Relaxed structures: Fm-3m Au(100) on P4/mbm Mo3B2(201)

6 cells of Au(100) on 1 of Mo3B2(201), with [011] along [010]; the film is strained by +3.4% and −0.3% in the plane and −2.8% along its normal. The learned potential PET-MAD placed the film on the substrate, for up to three pairs of terminations. DFT then relaxed up to 6 Å on each side of the interface, with the rest of the substrate held and the rest of the film rigid, and the same atoms of each slab alone.

The interface (36 Au, 24 B and 36 Mo atoms), relaxed in r2SCAN+rVV10:
96
Lattice="6.0104 0 0 0 8.6958 0 0 0 38.4" pbc="T T F"
B 2.283 2.284 7.337
B 0.72 6.631 7.337
Mo 1.154 0.248 7.586
Mo 1.85 4.597 7.585
Mo 0.029 2.68 7.765
Mo 2.972 7.031 7.763
B 3.685 3.175 7.967
B 5.325 7.523 7.969
Mo 3.976 0.858 8.125
Mo 5.038 5.202 8.126
B 0.651 4.301 9.45
B 2.353 8.648 9.453
Mo 1.946 2.305 9.623
Mo 1.058 6.653 9.623
Mo 0.004 0.41 9.854
Mo 3 4.758 9.854
Mo 4.966 2.908 10.216
Mo 4.051 7.253 10.216
B 3.686 0.885 10.374
B 5.328 5.232 10.376
B 0.66 2.007 11.578
B 2.345 6.355 11.578
Mo 1.03 4.338 11.749
Mo 1.976 8.684 11.749
Mo 3.004 2.477 12.078
Mo 0 6.823 12.078
Mo 4.972 0.611 12.404
Mo 4.043 4.959 12.404
B 5.334 2.932 12.558
B 3.682 7.28 12.558
B 2.329 4.074 13.752
B 0.677 8.422 13.752
Mo 1.038 2.046 13.905
Mo 1.967 6.394 13.905
Mo 3.003 0.19 14.225
Mo 0 4.535 14.233
Mo 4.048 2.665 14.567
Mo 4.973 7.015 14.559
B 5.343 0.655 14.723
B 3.67 4.997 14.725
B 2.338 1.787 15.929
B 0.667 6.128 15.92
Mo 1.967 4.113 16.104
Mo 1.043 8.464 16.089
Mo 0.004 2.261 16.44
Mo 3.002 6.61 16.431
Mo 4.079 0.371 16.675
Mo 4.939 4.708 16.687
B 5.357 7.069 16.843
B 3.655 2.73 16.873
Mo 2.025 1.828 18.209
B 0.661 3.842 18.178
Mo 0.989 6.193 18.171
B 2.325 8.185 18.176
Mo 6.006 0.001 18.589
Mo 3.006 4.369 18.681
Mo 4.159 6.806 18.746
Mo 4.848 2.439 18.776
B 3.66 0.383 18.924
B 5.266 4.754 18.944
Au 0.618 4.195 20.565
Au 0.601 1.374 20.788
Au 0.256 7.04 20.783
Au 3.19 2.795 21.011
Au 2.962 5.876 21.02
Au 3.761 8.681 21.038
Au 4.887 4.367 22.782
Au 4.941 1.531 23.041
Au 1.964 1.437 23.143
Au 1.838 4.343 23.066
Au 4.817 7.189 23.11
Au 1.832 7.342 23.062
Au 0.356 0.017 25.049
Au 0.365 2.929 25.034
Au 0.347 5.793 25.012
Au 3.354 5.777 25.048
Au 3.404 0.006 25.093
Au 3.423 2.944 25.051
Au 1.876 1.461 27.041
Au 4.881 1.461 27.041
Au 1.876 4.359 27.041
Au 4.881 4.359 27.041
Au 1.876 7.258 27.041
Au 4.881 7.258 27.041
Au 0.371 0.003 29.054
Au 3.376 0.003 29.054
Au 0.371 2.902 29.054
Au 3.376 2.902 29.054
Au 0.371 5.801 29.054
Au 3.376 5.801 29.054
Au 1.874 1.454 31.03
Au 4.879 1.454 31.03
Au 1.874 4.353 31.03
Au 4.879 4.353 31.03
Au 1.874 7.252 31.03
Au 4.879 7.252 31.03

The slab of P4/mbm Mo3B2(201) alone (24 B and 36 Mo atoms), relaxed in r2SCAN+rVV10:
60
Lattice="6.0104 0 0 0 8.6958 0 0 0 25.6" pbc="T T F"
B 2.283 2.284 6.982
B 0.72 6.631 6.982
Mo 1.154 0.248 7.231
Mo 1.85 4.597 7.23
Mo 0.029 2.68 7.41
Mo 2.972 7.031 7.408
B 3.685 3.175 7.612
B 5.325 7.523 7.614
Mo 3.976 0.858 7.77
Mo 5.038 5.202 7.771
B 0.651 4.301 9.095
B 2.353 8.648 9.098
Mo 1.946 2.305 9.268
Mo 1.058 6.653 9.268
Mo 0.004 0.41 9.499
Mo 3 4.758 9.499
Mo 4.966 2.908 9.861
Mo 4.051 7.253 9.861
B 3.686 0.885 10.02
B 5.328 5.232 10.021
B 0.66 2.007 11.223
B 2.345 6.355 11.223
Mo 1.03 4.338 11.395
Mo 1.976 8.684 11.394
Mo 3.004 2.477 11.723
Mo 0 6.823 11.723
Mo 4.972 0.611 12.049
Mo 4.043 4.959 12.049
B 5.334 2.932 12.203
B 3.682 7.28 12.203
B 2.329 4.074 13.397
B 0.677 8.422 13.397
Mo 1.038 2.046 13.55
Mo 1.967 6.394 13.55
Mo 3.005 0.178 13.869
Mo 0 4.526 13.869
Mo 4.038 2.661 14.196
Mo 4.978 7.009 14.196
B 5.349 0.65 14.373
B 3.667 4.998 14.373
B 2.332 1.765 15.578
B 0.673 6.113 15.578
Mo 1.973 4.093 15.739
Mo 1.033 8.441 15.739
Mo 6.008 2.263 16.091
Mo 3.007 6.611 16.091
Mo 4.086 0.359 16.299
Mo 4.93 4.707 16.299
B 3.658 2.707 16.494
B 5.358 7.055 16.494
Mo 2.027 1.811 17.83
Mo 0.978 6.159 17.831
B 0.68 3.824 18.011
B 2.325 8.172 18.011
Mo 6.003 0.006 18.212
Mo 3.012 4.354 18.212
Mo 4.849 2.419 18.347
Mo 4.167 6.767 18.347
B 3.71 0.376 18.598
B 5.305 4.724 18.599

The strained slab of Fm-3m Au(100) alone (36 Au atoms), relaxed in r2SCAN+rVV10:
36
Lattice="6.0104 0 0 0 8.6958 0 0 0 23.04" pbc="T T F"
Au 0.369 0.028 6.561
Au 3.379 0.029 6.561
Au 0.37 2.928 6.561
Au 3.378 2.928 6.561
Au 0.368 5.827 6.56
Au 3.378 5.826 6.56
Au 1.873 1.478 8.516
Au 4.878 1.478 8.519
Au 1.871 4.377 8.516
Au 4.877 4.377 8.519
Au 1.873 7.275 8.516
Au 4.878 7.275 8.52
Au 0.369 0.029 10.519
Au 3.372 0.029 10.518
Au 0.368 2.927 10.518
Au 3.372 2.927 10.518
Au 0.369 5.826 10.518
Au 3.373 5.826 10.519
Au 1.869 1.477 12.522
Au 4.874 1.477 12.522
Au 1.869 4.375 12.522
Au 4.874 4.375 12.522
Au 1.869 7.274 12.522
Au 4.874 7.274 12.522
Au 0.363 0.019 14.536
Au 3.369 0.019 14.536
Au 0.363 2.918 14.536
Au 3.369 2.918 14.536
Au 0.363 5.817 14.536
Au 3.369 5.817 14.536
Au 1.867 1.47 16.512
Au 4.872 1.47 16.512
Au 1.867 4.369 16.512
Au 4.872 4.369 16.512
Au 1.867 7.268 16.512
Au 4.872 7.268 16.512
